Relaxed structures from a DFT study of these cases:
- MoCl5 adsorbed on a full inhibitor layer of butylamine (bound by BuNH2 → C4H10N* + ½ H2; 5.6 per nm²) on bare TiN(100)
- the reaction MoCl5 → MoCl4* + Cl* at a full inhibitor layer of butylamine (bound by BuNH2 → C4H10N* + ½ H2; 5.6 per nm²) on bare TiN(100)
- the reaction [C4H10N]* + MoCl5 → Cl* + [C4H10N]MoCl4 at a full inhibitor layer of butylamine (bound by BuNH2 → C4H10N* + ½ H2; 5.6 per nm²) on bare TiN(100)
- MoCl5 adsorbed on a full inhibitor layer of butylamine (bound by BuNH2 → C4H10N* + ½ H2; 5.6 per nm²), less one molecule per cell, on bare TiN(100)
- the reaction [C4H10N]* + MoCl5 → Cl* + [C4H10N]MoCl4* at a full inhibitor layer of butylamine (bound by BuNH2 → C4H10N* + ½ H2; 5.6 per nm²), less one molecule per cell, on bare TiN(100)

They can include metastable forms and reference structures, such as a clean host or a free molecule. Learned potentials proposed many of the starting structures, and made any amorphous part.

A slab (C40H100N90Ti80), relaxed in r2SCAN+rVV10 with the first 80 atoms held:
310
Lattice="13.3585 0 0 0 13.3585 0 0 0 27.5" pbc="T T F"
N 0 0 6
N 6.679 0 6
Ti 4.676 0.668 6
Ti 11.355 0.668 6
N 2.672 1.336 6
N 9.351 1.336 6
Ti 0.668 2.004 6
Ti 7.347 2.004 6
N 5.343 2.672 6
N 12.023 2.672 6
Ti 3.34 3.34 6
Ti 10.019 3.34 6
N 1.336 4.008 6
N 8.015 4.008 6
Ti 6.011 4.676 6
Ti 12.691 4.676 6
N 4.008 5.343 6
N 10.687 5.343 6
Ti 2.004 6.011 6
Ti 8.683 6.011 6
N 0 6.679 6
N 6.679 6.679 6
Ti 4.676 7.347 6
Ti 11.355 7.347 6
N 2.672 8.015 6
N 9.351 8.015 6
Ti 0.668 8.683 6
Ti 7.347 8.683 6
N 5.343 9.351 6
N 12.023 9.351 6
Ti 3.34 10.019 6
Ti 10.019 10.019 6
N 1.336 10.687 6
N 8.015 10.687 6
Ti 6.011 11.355 6
Ti 12.691 11.355 6
N 4.008 12.023 6
N 10.687 12.023 6
Ti 2.004 12.691 6
Ti 8.683 12.691 6
Ti 0 0 8.112
Ti 6.679 0 8.112
N 4.676 0.668 8.112
N 11.355 0.668 8.112
Ti 2.672 1.336 8.112
Ti 9.351 1.336 8.112
N 0.668 2.004 8.112
N 7.347 2.004 8.112
Ti 5.343 2.672 8.112
Ti 12.023 2.672 8.112
N 3.34 3.34 8.112
N 10.019 3.34 8.112
Ti 1.336 4.008 8.112
Ti 8.015 4.008 8.112
N 6.011 4.676 8.112
N 12.691 4.676 8.112
Ti 4.008 5.343 8.112
Ti 10.687 5.343 8.112
N 2.004 6.011 8.112
N 8.683 6.011 8.112
Ti 0 6.679 8.112
Ti 6.679 6.679 8.112
N 4.676 7.347 8.112
N 11.355 7.347 8.112
Ti 2.672 8.015 8.112
Ti 9.351 8.015 8.112
N 0.668 8.683 8.112
N 7.347 8.683 8.112
Ti 5.343 9.351 8.112
Ti 12.023 9.351 8.112
N 3.34 10.019 8.112
N 10.019 10.019 8.112
Ti 1.336 10.687 8.112
Ti 8.015 10.687 8.112
N 6.011 11.355 8.112
N 12.691 11.355 8.112
Ti 4.008 12.023 8.112
Ti 10.687 12.023 8.112
N 2.004 12.691 8.112
N 8.683 12.691 8.112
N -0.001 -0.001 10.232
Ti 4.675 0.665 10.231
Ti 11.351 0.664 10.219
N 9.349 1.338 10.229
Ti 0.663 2.003 10.233
Ti 7.343 2.007 10.226
N 5.34 2.671 10.234
N 12.024 2.674 10.249
Ti 3.337 3.338 10.232
Ti 10.023 3.342 10.227
N 1.335 4.008 10.235
N 8.014 4.007 10.249
Ti 6.007 4.677 10.229
Ti 12.692 4.684 10.232
N 10.686 5.344 10.237
Ti 2.007 6.011 10.235
Ti 8.681 6.004 10.229
N 6.679 6.68 10.237
Ti 11.342 7.348 10.235
Ti 4.677 7.351 10.234
N 2.673 8.015 10.238
Ti 0.668 8.675 10.233
Ti 7.36 8.681 10.23
N 12.022 9.348 10.241
Ti 3.335 10.019 10.236
Ti 10.023 10.033 10.235
N 1.336 10.684 10.249
N 8.016 10.687 10.239
Ti 6.011 11.347 10.243
Ti 12.695 11.348 10.224
N 4.008 12.021 10.238
Ti 2.005 12.693 10.231
Ti 8.676 12.69 10.233
N 2.67 1.335 10.253
N 4.007 5.344 10.254
N 13.356 6.68 10.254
N 9.353 8.018 10.255
N 5.346 9.349 10.256
N 10.687 12.023 10.253
N 6.677 13.357 10.252
Ti 9.343 1.337 12.205
Ti 5.339 2.671 12.217
Ti 1.333 4.006 12.218
Ti 10.681 5.342 12.22
Ti 6.684 6.666 12.221
Ti 2.669 8.017 12.224
Ti 12.021 9.347 12.222
Ti 8.022 10.7 12.229
Ti 4.006 12.015 12.222
Ti 13.355 13.353 12.217
N 4.679 0.666 12.329
N 11.348 0.679 12.281
N 0.66 2.001 12.334
N 7.347 2.007 12.318
N 3.333 3.332 12.325
N 10.025 3.335 12.324
N 6.008 4.673 12.323
N 12.691 4.682 12.331
N 2.007 6.007 12.317
N 8.68 5.996 12.322
N 0.664 8.676 12.339
N 7.364 8.677 12.309
N 3.333 10.022 12.318
N 12.699 11.339 12.298
N 2.002 12.688 12.325
N 8.682 12.696 12.313
N 4.678 7.347 12.357
N 11.331 7.35 12.351
N 10.038 10.054 12.362
N 6.007 11.344 12.363
Ti 6.684 0.016 12.588
Ti 2.673 1.34 12.582
Ti 12.024 2.67 12.572
Ti 8.015 4.01 12.581
Ti 4.011 5.346 12.592
Ti 0 6.68 12.589
Ti 9.335 8.02 12.589
Ti 5.357 9.33 12.576
Ti 1.329 10.698 12.576
Ti 10.706 12.03 12.599
N 6.787 0.073 14.507
H 11.117 0.076 14.503
N 2.709 1.31 14.509
N 12.021 2.663 14.508
N 8.035 3.965 14.503
N 3.997 5.25 14.517
N 0.054 6.662 14.509
N 9.185 8.087 14.508
N 5.396 9.258 14.514
N 1.344 10.738 14.504
N 10.944 12.432 14.474
H 8.524 1.137 14.932
H 7.311 3.392 14.931
H 3.218 4.712 14.892
H 1.64 7.938 14.939
H 8.24 8.092 14.883
H 3.032 11.87 14.927
H 1.952 0.798 14.954
H 4.404 2.4 15.022
H 11.14 2.456 14.97
H 0.418 3.675 14.999
H 9.671 5.128 15.03
H 12.745 6.057 14.979
H 4.826 8.553 14.972
H 0.601 10.246 14.992
H 6.034 12.96 15.001
H 6.881 10.595 15.128
H 5.731 6.198 15.162
H 10.955 8.942 15.216
C 7.845 0.42 15.424
C 1.028 7.173 15.443
C 2.395 11.115 15.416
C 3.715 1.671 15.478
C 13.032 3.016 15.478
C 8.998 4.388 15.488
C 10.177 8.235 15.548
C 5.89 10.238 15.452
H 5.248 11.139 15.461
C 4.961 5.52 15.557
H 3.06 10.261 15.639
H 10.715 7.288 15.73
H 8.469 12.901 15.67
H 4.344 0.805 15.75
H 0.243 2.133 15.814
H 9.641 3.548 15.804
H 5.504 4.603 15.846
H 1.732 6.384 15.752
H 11.905 11.077 15.764
C 11.159 11.889 15.794
H 10.235 11.438 16.193
H 12.566 0.047 16.34
H 11.883 4.594 16.386
H 13.183 8.678 16.406
H 6.788 1.967 16.484
H 2.612 3.2 16.509
H 7.86 5.923 16.466
H 1.316 12.611 16.529
H 3.912 7.109 16.56
H 10.895 0.444 16.692
C 7.32 1.036 16.716
C 12.455 3.713 16.704
C 8.365 4.99 16.738
C 0.395 7.785 16.689
H 9.039 9.662 16.667
C 1.875 11.687 16.729
C 11.631 12.989 16.738
C 3.125 2.262 16.753
C 4.329 6.126 16.808
C 9.577 8.726 16.859
H 6.639 8.849 16.909
C 5.979 9.723 16.879
H 6.563 0.36 17.135
H 2.344 1.581 17.119
H 7.579 4.308 17.09
H 3.471 5.503 17.097
H 13.016 7.075 17.084
H 11.726 3.036 17.172
H 8.823 8 17.191
H 4.984 9.37 17.185
H 1.149 10.98 17.151
H 0.85 4.815 17.281
H 3.707 12.642 17.317
H 9.14 1.983 17.37
H 2.166 8.797 17.38
H 4.937 3.153 17.486
H 10.131 5.928 17.521
H 11.357 9.651 17.617
H 7.499 11.055 17.616
C 0.14 4.113 17.737
H 6.149 6.837 17.697
H 5.871 11.684 17.748
C 2.975 11.947 17.748
C 8.388 1.291 17.77
C 1.402 8.116 17.781
C 4.144 2.494 17.859
C 9.36 5.229 17.865
C 6.469 10.774 17.866
H 3.516 11.012 17.931
H 8.916 0.354 17.981
H 0.725 3.231 18.015
C 5.278 6.245 17.991
C 10.601 8.939 17.964
H 4.634 1.544 18.103
H 9.882 4.292 18.088
H 1.934 7.201 18.059
H 5.663 5.252 18.248
H 11.135 8.001 18.151
C 11.828 12.584 18.189
H 12.624 11.835 18.26
H 10.919 12.102 18.564
H 13.048 0.952 18.675
H 12.302 5.618 18.75
H 0.229 9.647 18.785
H 1.936 0.092 18.916
H 7.262 2.783 18.873
H 3.041 4.044 18.902
C 12.894 4.731 18.99
H 8.187 6.697 18.96
H 4.254 7.875 18.993
C 0.767 8.725 19.023
C 12.169 0.427 19.062
H 11.342 1.143 19.074
C 7.807 1.853 19.061
C 3.532 3.092 19.118
C 8.718 5.759 19.14
H 9.42 10.361 19.099
C 2.455 12.501 19.066
C 4.629 6.873 19.217
C 9.988 9.441 19.263
C 6.388 10.302 19.311
H 6.926 9.36 19.445
H 7.101 1.148 19.508
H 2.778 2.423 19.542
H 12.23 4.021 19.491
H 7.992 5.046 19.538
H 0.045 8.035 19.469
H 1.745 11.809 19.527
H 3.783 6.275 19.564
H 5.349 10.13 19.604
H 0.308 5.027 19.703
H 9.303 8.705 19.687
H 8.584 2.064 19.799
H 1.517 8.961 19.782
H 3.265 12.674 19.778
H 4.287 3.273 19.885
H 9.465 5.943 19.916
H 5.337 6.96 20.045
H 10.756 9.653 20.011
H 6.815 11.031 20.002
H 12.38 0.138 20.093

A slab (C40H100N90Ti80), relaxed in r2SCAN+rVV10 with the first 80 atoms held:
310
Lattice="13.3585 0 0 0 13.3585 0 0 0 27.5" pbc="T T F"
N 0 0 6
N 6.679 0 6
Ti 4.676 0.668 6
Ti 11.355 0.668 6
N 2.672 1.336 6
N 9.351 1.336 6
Ti 0.668 2.004 6
Ti 7.347 2.004 6
N 5.343 2.672 6
N 12.023 2.672 6
Ti 3.34 3.34 6
Ti 10.019 3.34 6
N 1.336 4.008 6
N 8.015 4.008 6
Ti 6.011 4.676 6
Ti 12.691 4.676 6
N 4.008 5.343 6
N 10.687 5.343 6
Ti 2.004 6.011 6
Ti 8.683 6.011 6
N 0 6.679 6
N 6.679 6.679 6
Ti 4.676 7.347 6
Ti 11.355 7.347 6
N 2.672 8.015 6
N 9.351 8.015 6
Ti 0.668 8.683 6
Ti 7.347 8.683 6
N 5.343 9.351 6
N 12.023 9.351 6
Ti 3.34 10.019 6
Ti 10.019 10.019 6
N 1.336 10.687 6
N 8.015 10.687 6
Ti 6.011 11.355 6
Ti 12.691 11.355 6
N 4.008 12.023 6
N 10.687 12.023 6
Ti 2.004 12.691 6
Ti 8.683 12.691 6
Ti 0 0 8.112
Ti 6.679 0 8.112
N 4.676 0.668 8.112
N 11.355 0.668 8.112
Ti 2.672 1.336 8.112
Ti 9.351 1.336 8.112
N 0.668 2.004 8.112
N 7.347 2.004 8.112
Ti 5.343 2.672 8.112
Ti 12.023 2.672 8.112
N 3.34 3.34 8.112
N 10.019 3.34 8.112
Ti 1.336 4.008 8.112
Ti 8.015 4.008 8.112
N 6.011 4.676 8.112
N 12.691 4.676 8.112
Ti 4.008 5.343 8.112
Ti 10.687 5.343 8.112
N 2.004 6.011 8.112
N 8.683 6.011 8.112
Ti 0 6.679 8.112
Ti 6.679 6.679 8.112
N 4.676 7.347 8.112
N 11.355 7.347 8.112
Ti 2.672 8.015 8.112
Ti 9.351 8.015 8.112
N 0.668 8.683 8.112
N 7.347 8.683 8.112
Ti 5.343 9.351 8.112
Ti 12.023 9.351 8.112
N 3.34 10.019 8.112
N 10.019 10.019 8.112
Ti 1.336 10.687 8.112
Ti 8.015 10.687 8.112
N 6.011 11.355 8.112
N 12.691 11.355 8.112
Ti 4.008 12.023 8.112
Ti 10.687 12.023 8.112
N 2.004 12.691 8.112
N 8.683 12.691 8.112
N 0.002 -0.001 10.233
N 6.678 0.003 10.25
Ti 4.667 0.673 10.237
Ti 11.36 0.671 10.223
N 9.352 1.333 10.226
Ti 0.684 2.001 10.232
Ti 7.344 2.006 10.215
N 5.341 2.674 10.235
N 12.028 2.667 10.247
Ti 10.016 3.341 10.221
Ti 3.341 3.356 10.234
N 1.336 4.009 10.24
N 8.015 4.006 10.243
Ti 6.015 4.678 10.22
Ti 12.689 4.663 10.236
N 4.004 5.347 10.249
N 10.687 5.341 10.238
Ti 1.99 6.015 10.234
Ti 8.68 6.001 10.235
N 6.68 6.682 10.24
Ti 4.672 7.344 10.222
Ti 11.346 7.343 10.238
N 2.671 8.019 10.237
Ti 0.668 8.684 10.226
Ti 7.347 8.685 10.243
N 12.021 9.348 10.24
Ti 3.341 10.026 10.241
Ti 10.022 10.019 10.235
N 8.016 10.684 10.239
Ti 6.016 11.361 10.238
Ti 12.693 11.35 10.231
N 4.01 12.025 10.239
Ti 2.006 12.692 10.231
Ti 8.687 12.683 10.224
N 2.677 1.342 10.251
N 13.351 6.676 10.253
N 9.348 8.01 10.261
N 5.344 9.354 10.26
N 1.337 10.688 10.253
N 10.691 12.022 10.252
Ti 9.354 1.339 12.199
Ti 5.341 2.688 12.214
Ti 1.34 4.012 12.23
Ti 10.676 5.318 12.22
Ti 6.682 6.663 12.223
Ti 2.66 8.022 12.218
Ti 12.024 9.348 12.224
Ti 8.02 10.692 12.224
Ti 4.014 12.035 12.226
Ti 0.007 13.353 12.218
N 4.665 0.682 12.35
N 11.352 0.678 12.325
N 0.697 1.996 12.319
N 7.348 2.007 12.301
N 10.022 3.331 12.292
N 12.681 4.646 12.337
N 6.02 4.672 12.29
N 1.981 6.021 12.332
N 8.673 5.968 12.343
N 4.673 7.341 12.289
N 0.673 8.684 12.294
N 10.028 10.028 12.316
N 6.023 11.376 12.33
N 12.685 11.35 12.349
N 2.01 12.694 12.293
N 8.688 12.691 12.303
N 3.355 3.371 12.362
N 11.34 7.339 12.372
N 7.341 8.684 12.383
N 3.33 10.029 12.382
Ti 6.704 0.01 12.561
Ti 2.665 1.34 12.603
Ti 12.019 2.655 12.569
Ti 8.003 3.99 12.593
Ti 4.02 5.367 12.574
Ti 0.001 6.687 12.572
Ti 9.355 8.009 12.591
Ti 5.346 9.336 12.582
Ti 1.329 10.696 12.583
Ti 10.692 12.024 12.579
N 6.824 0.116 14.486
N 2.601 1.263 14.532
N 12.135 2.53 14.492
N 7.976 3.702 14.498
N 4.171 5.641 14.469
N 13.337 6.752 14.485
N 9.272 8.014 14.514
N 5.227 9.312 14.514
N 1.17 10.794 14.511
N 10.584 12.112 14.51
H 8.051 2.711 14.723
H 4.352 6.606 14.733
H 4.384 9.766 14.848
H 9.977 12.861 14.838
H 6.439 0.96 14.901
H 1.686 1.116 14.95
H 11.896 1.637 14.917
H 12.407 6.73 14.889
H 8.397 8.389 14.863
H 0.231 10.947 14.864
H 0.694 3.239 15.04
H 7.749 11.721 15.112
H 4.495 1.725 15.247
H 12.738 4.39 15.223
H 1.814 7.465 15.186
C 12.99 3.33 15.349
H 11.557 10.431 15.253
H 3.018 11.321 15.339
H 4.076 0.035 15.433
C 3.657 1.057 15.497
H 4.758 3.932 15.533
H 10.438 6.55 15.467
C 0.982 6.824 15.519
H 6.37 7.873 15.54
C 7.055 12.481 15.504
C 4.063 4.782 15.625
H 7.619 5.446 15.585
C 10.12 7.6 15.607
H 11.046 8.197 15.631
C 6.066 8.93 15.629
H 7.002 9.517 15.637
C 2.127 10.718 15.589
C 10.796 11.16 15.573
H 3.057 4.334 15.686
C 8.154 4.492 15.695
H 1.433 5.834 15.707
H 2.489 9.682 15.724
H 9.217 4.752 15.848
H 9.888 10.559 15.762
H 6.125 11.937 15.756
H 8.603 0.178 16.564
H 13.352 8.364 16.631
H 12.184 12.333 16.728
H 10.765 2.599 16.818
C 12.889 2.951 16.821
H 6.6 3.515 16.808
C 0.396 7.36 16.817
H 1.194 12.223 16.799
C 7.62 13.095 16.777
C 3.242 1.321 16.938
H 13.181 1.897 16.944
C 7.666 3.744 16.93
C 4.357 5.543 16.91
H 5.405 5.87 16.894
H 3.748 6.454 16.912
H 8.511 7.119 16.944
C 1.572 11.2 16.923
C 11.229 11.816 16.881
H 2.842 2.338 17.017
H 8.187 2.776 16.967
C 9.422 7.729 16.953
H 4.416 8.604 16.953
C 5.368 9.15 16.962
H 5.108 10.214 17.033
H 6.976 0.576 17.063
H 12.897 6.727 17.085
H 9.088 8.77 17.06
H 10.501 12.595 17.14
H 2.422 0.643 17.208
H 0.707 10.579 17.185
H 11.226 4.219 17.287
C 11.498 3.162 17.406
H 0.261 3.54 17.39
H 5.204 1.829 17.64
H 2.219 8.035 17.737
H 8.44 11.339 17.713
H 4.817 0.133 17.797
H 12.089 10.069 17.785
H 3.44 11.795 17.794
C 4.397 1.139 17.916
C 7.717 12.129 17.947
C 1.365 7.394 17.988
C 11.343 10.832 18.035
H 10.58 6.304 18.075
H 1.769 6.388 18.145
H 11.206 7.937 18.128
H 7.158 9.225 18.148
H 2.994 10.139 18.13
H 10.396 10.292 18.145
C 2.591 11.153 18.052
H 6.751 11.628 18.075
H 4.68 3.835 18.16
H 3.033 4.418 18.165
C 7.897 4.477 18.241
C 4.079 4.748 18.174
H 7.34 5.421 18.234
C 10.28 7.356 18.152
H 6.364 7.667 18.155
C 6.175 8.746 18.185
H 8.956 4.751 18.316
C 11.414 2.76 18.871
H 11.648 1.7 18.999
H 9.028 0.039 19.122
H 0.279 8.879 19.137
C 8.099 12.833 19.242
H 10.419 2.933 19.285
C 0.712 7.885 19.273
H 12.609 12.1 19.252
C 4.006 1.36 19.37
H 6.436 3.388 19.422
C 11.701 11.502 19.353
C 2.023 11.567 19.401
H 1.582 12.566 19.355
H 7.322 0.186 19.532
H 3.57 2.351 19.515
H 8.061 2.714 19.491
H 12.128 3.327 19.475
C 7.496 3.65 19.455
C 4.357 5.527 19.451
H 5.398 5.855 19.496
H 3.729 6.42 19.507
H 8.643 7.019 19.542
C 9.569 7.595 19.478
C 5.482 9.115 19.489
H 13.262 7.216 19.58
H 4.49 8.66 19.552
H 9.306 8.65 19.593
H 5.35 10.198 19.567
H 3.265 0.626 19.691
H 1.239 10.879 19.724
H 10.902 12.171 19.678
H 4.868 1.275 20.035
H 1.429 7.944 20.095
H 11.868 10.772 20.148
H 8.237 12.129 20.066
H 2.795 11.577 20.173
H 4.161 4.925 20.341
H 10.197 7.315 20.327
H 7.677 4.187 20.389
H 6.056 8.784 20.357

A slab (C40Cl5H100MoN90Ti80, net moment 0.9 μB), relaxed in r2SCAN+rVV10 with the first 80 atoms held:
316
Lattice="13.3585 0 0 0 13.3585 0 0 0 32.5" pbc="T T F"
N 0 0 6
N 6.679 0 6
Ti 4.676 0.668 6
Ti 11.355 0.668 6
N 2.672 1.336 6
N 9.351 1.336 6
Ti 0.668 2.004 6
Ti 7.347 2.004 6
N 5.343 2.672 6
N 12.023 2.672 6
Ti 3.34 3.34 6
Ti 10.019 3.34 6
N 1.336 4.008 6
N 8.015 4.008 6
Ti 6.011 4.676 6
Ti 12.691 4.676 6
N 4.008 5.343 6
N 10.687 5.343 6
Ti 2.004 6.011 6
Ti 8.683 6.011 6
N 0 6.679 6
N 6.679 6.679 6
Ti 4.676 7.347 6
Ti 11.355 7.347 6
N 2.672 8.015 6
N 9.351 8.015 6
Ti 0.668 8.683 6
Ti 7.347 8.683 6
N 5.343 9.351 6
N 12.023 9.351 6
Ti 3.34 10.019 6
Ti 10.019 10.019 6
N 1.336 10.687 6
N 8.015 10.687 6
Ti 6.011 11.355 6
Ti 12.691 11.355 6
N 4.008 12.023 6
N 10.687 12.023 6
Ti 2.004 12.691 6
Ti 8.683 12.691 6
Ti 0 0 8.112
Ti 6.679 0 8.112
N 4.676 0.668 8.112
N 11.355 0.668 8.112
Ti 2.672 1.336 8.112
Ti 9.351 1.336 8.112
N 0.668 2.004 8.112
N 7.347 2.004 8.112
Ti 5.343 2.672 8.112
Ti 12.023 2.672 8.112
N 3.34 3.34 8.112
N 10.019 3.34 8.112
Ti 1.336 4.008 8.112
Ti 8.015 4.008 8.112
N 6.011 4.676 8.112
N 12.691 4.676 8.112
Ti 4.008 5.343 8.112
Ti 10.687 5.343 8.112
N 2.004 6.011 8.112
N 8.683 6.011 8.112
Ti 0 6.679 8.112
Ti 6.679 6.679 8.112
N 4.676 7.347 8.112
N 11.355 7.347 8.112
Ti 2.672 8.015 8.112
Ti 9.351 8.015 8.112
N 0.668 8.683 8.112
N 7.347 8.683 8.112
Ti 5.343 9.351 8.112
Ti 12.023 9.351 8.112
N 3.34 10.019 8.112
N 10.019 10.019 8.112
Ti 1.336 10.687 8.112
Ti 8.015 10.687 8.112
N 6.011 11.355 8.112
N 12.691 11.355 8.112
Ti 4.008 12.023 8.112
Ti 10.687 12.023 8.112
N 2.004 12.691 8.112
N 8.683 12.691 8.112
N 6.683 0.003 10.244
N 13.352 0.003 10.245
Ti 4.669 0.677 10.229
Ti 7.361 1.995 10.239
N 5.346 2.673 10.239
N 12.025 2.67 10.211
Ti 3.338 3.349 10.233
N 1.334 4.008 10.242
N 8.019 4.003 10.247
Ti 6.019 4.676 10.219
Ti 12.676 4.657 10.25
N 4.005 5.346 10.249
Ti 1.993 6.018 10.231
N 6.685 6.677 10.238
N 13.352 6.674 10.249
Ti 4.672 7.349 10.215
Ti 11.341 7.311 10.243
N 2.671 8.023 10.23
Ti 0.667 8.688 10.218
Ti 7.341 8.679 10.233
N 12.02 9.343 10.233
N 5.345 9.359 10.247
Ti 3.345 10.031 10.234
Ti 10.016 9.999 10.217
N 1.336 10.695 10.248
N 8.016 10.686 10.234
Ti 6.017 11.366 10.229
Ti 12.69 11.372 10.24
N 4.003 12.031 10.239
N 10.689 12.017 10.246
Ti 1.985 12.707 10.25
Ti 8.697 12.698 10.234
Ti 11.366 0.684 10.26
N 2.665 1.346 10.259
N 9.36 1.333 10.251
Ti 0.645 1.997 10.258
Ti 10.032 3.325 10.258
N 10.684 5.326 10.254
Ti 8.7 5.998 10.254
N 9.347 8 10.25
Ti 5.329 2.68 12.221
Ti 1.355 4.031 12.233
Ti 6.687 6.683 12.222
Ti 2.664 8.026 12.212
Ti 12.027 9.329 12.211
Ti 8.003 10.682 12.213
Ti 4.017 12.038 12.222
Ti 13.303 0.025 12.323
N 4.67 0.683 12.31
N 11.354 0.685 12.313
Ti 9.428 1.339 12.305
N 0.655 2.029 12.331
N 7.338 1.993 12.314
N 10.021 3.3 12.287
N 6.011 4.68 12.283
N 12.718 4.663 12.319
Ti 10.675 5.278 12.308
N 1.989 6.032 12.318
N 11.345 7.326 12.341
N 4.676 7.359 12.266
N 0.676 8.694 12.279
N 3.35 10.031 12.35
N 10.012 9.98 12.275
N 12.682 11.327 12.322
N 6.023 11.376 12.329
N 2.01 12.699 12.318
N 8.698 12.667 12.299
N 3.353 3.371 12.386
N 8.673 5.996 12.368
N 7.33 8.687 12.355
Ti 6.687 0.004 12.589
Ti 2.684 1.336 12.613
Ti 7.938 3.995 12.624
Ti 4.028 5.386 12.569
Ti 13.357 6.711 12.576
Ti 9.363 8.011 12.649
Ti 5.346 9.339 12.601
Ti 1.338 10.701 12.589
Ti 10.649 11.931 12.585
Ti 12.163 2.784 13.022
N 4.207 5.802 14.434
N 6.753 0.05 14.483
N 2.715 1.201 14.527
N 7.771 3.87 14.5
N 13.344 6.951 14.466
N 5.27 9.296 14.519
N 1.325 10.689 14.492
N 10.575 11.687 14.453
H 4.421 6.775 14.638
N 9.386 8.214 14.551
Cl 10.903 4.388 14.749
Cl 12.996 0.173 14.757
H 1.955 0.596 14.843
H 6.806 1.001 14.847
H 0.709 2.309 14.835
H 8.271 3.016 14.754
H 9.087 9.151 14.821
Cl 9.622 1.278 14.934
N 13.302 2.982 14.906
H 12.455 6.761 14.918
H 4.426 9.752 14.853
H 0.411 10.47 14.879
H 10.217 12.55 14.859
H 1.661 8.095 14.952
H 11.298 9.861 15.141
H 4.526 1.958 15.248
H 3.05 11.621 15.212
H 6.684 11.484 15.256
H 10.191 6.514 15.412
C 0.995 7.349 15.419
H 1.407 4.359 15.5
H 6.819 5.418 15.514
C 11.192 10.899 15.487
C 7.11 12.46 15.519
H 4.24 0.278 15.639
C 3.74 1.253 15.553
H 4.874 4.223 15.635
H 13.12 4.937 15.631
C 4.11 5.012 15.637
H 6.308 7.811 15.598
C 6.098 8.891 15.644
H 7.086 9.371 15.59
C 2.277 10.912 15.554
H 8.2 12.33 15.556
H 3.152 4.479 15.665
C 7.575 4.644 15.701
H 1.639 6.497 15.686
C 10.023 7.558 15.674
H 12.202 11.285 15.695
C 0.392 4.07 15.79
H 2.806 9.975 15.802
Mo 11.677 2.123 15.869
H 11.018 7.995 15.859
H 8.51 5.163 15.958
H 13.242 8.871 16.467
H 1.143 12.388 16.641
C 0.385 7.923 16.692
H 9.424 10.513 16.671
H 2.854 2.711 16.814
H 6.179 3.375 16.767
H 3.596 6.733 16.79
C 10.405 10.988 16.787
C 1.633 11.43 16.834
H 6.676 0.646 16.938
C 3.161 1.668 16.903
H 7.864 2.9 16.897
C 7.193 3.766 16.894
C 4.249 5.86 16.892
H 5.271 6.247 16.949
H 8.272 7.155 16.87
C 6.617 12.91 16.893
H 12.955 7.237 17.02
C 9.258 7.616 16.991
H 4.432 8.809 16.985
C 5.439 9.244 16.97
H 5.301 10.333 17.008
H 10.209 12.051 16.958
H 5.557 12.659 16.994
H 2.244 1.088 17.08
H 0.829 10.74 17.116
C 0.348 3.661 17.273
H 9.082 8.66 17.264
H 12.96 2.867 17.465
Cl 12.048 0.503 17.567
H 1.274 3.175 17.575
Cl 10.404 3.194 17.554
H 2.107 8.871 17.579
H 3.391 12.272 17.717
C 1.376 8.099 17.833
H 4.997 2.101 17.943
H 10.123 5.856 17.867
H 1.948 7.175 17.945
H 11.284 9.367 17.908
H 12.396 5.207 17.952
C 11.136 10.447 18.003
H 12.133 10.901 18.029
H 7.404 11.249 18.014
C 2.604 11.565 17.995
H 8.436 12.662 17.991
C 4.085 1.519 18.105
H 2.867 4.744 18.078
H 0.748 5.586 18.103
C 10.027 6.92 18.108
H 11.051 7.309 18.137
C 7.393 12.342 18.069
H 4.417 0.486 18.188
H 4.52 4.191 18.195
C 7.343 4.486 18.225
C 0.01 4.789 18.228
C 3.903 5.092 18.156
H 6.293 7.695 18.193
C 6.188 8.785 18.212
H 7.208 9.178 18.199
H 3.111 10.613 18.178
H 8.355 4.89 18.266
H 6.667 5.346 18.266
H 0.102 9.334 19.086
H 1.326 12.934 19.086
C 0.702 8.426 19.158
H 9.391 10.387 19.299
C 10.416 10.768 19.306
C 1.906 12.027 19.267
C 3.431 1.923 19.421
H 7.832 2.756 19.417
H 3.161 2.979 19.435
C 7.13 3.594 19.438
C 4.073 5.874 19.45
C 6.83 12.791 19.411
H 6.865 0.521 19.5
H 6.118 3.185 19.478
H 3.436 6.761 19.467
H 8.351 6.778 19.486
C 9.395 7.099 19.482
H 0.032 7.615 19.459
H 4.464 8.848 19.528
C 5.492 9.217 19.494
H 10.365 11.849 19.455
H 5.786 12.489 19.528
H 2.518 1.351 19.594
H 5.104 6.207 19.585
H 5.453 10.306 19.566
H 1.208 11.266 19.622
C 13.341 4.323 19.677
H 12.6 3.532 19.809
H 9.418 8.146 19.789
H 0.955 3.927 19.98
H 1.434 8.57 19.956
H 2.618 12.227 20.07
H 9.923 6.516 20.24
H 10.928 10.332 20.167
H 7.396 12.368 20.243
H 4.101 1.741 20.264
H 3.81 5.261 20.315
H 7.298 4.144 20.367
H 13.088 5.141 20.354
H 6.011 8.841 20.378
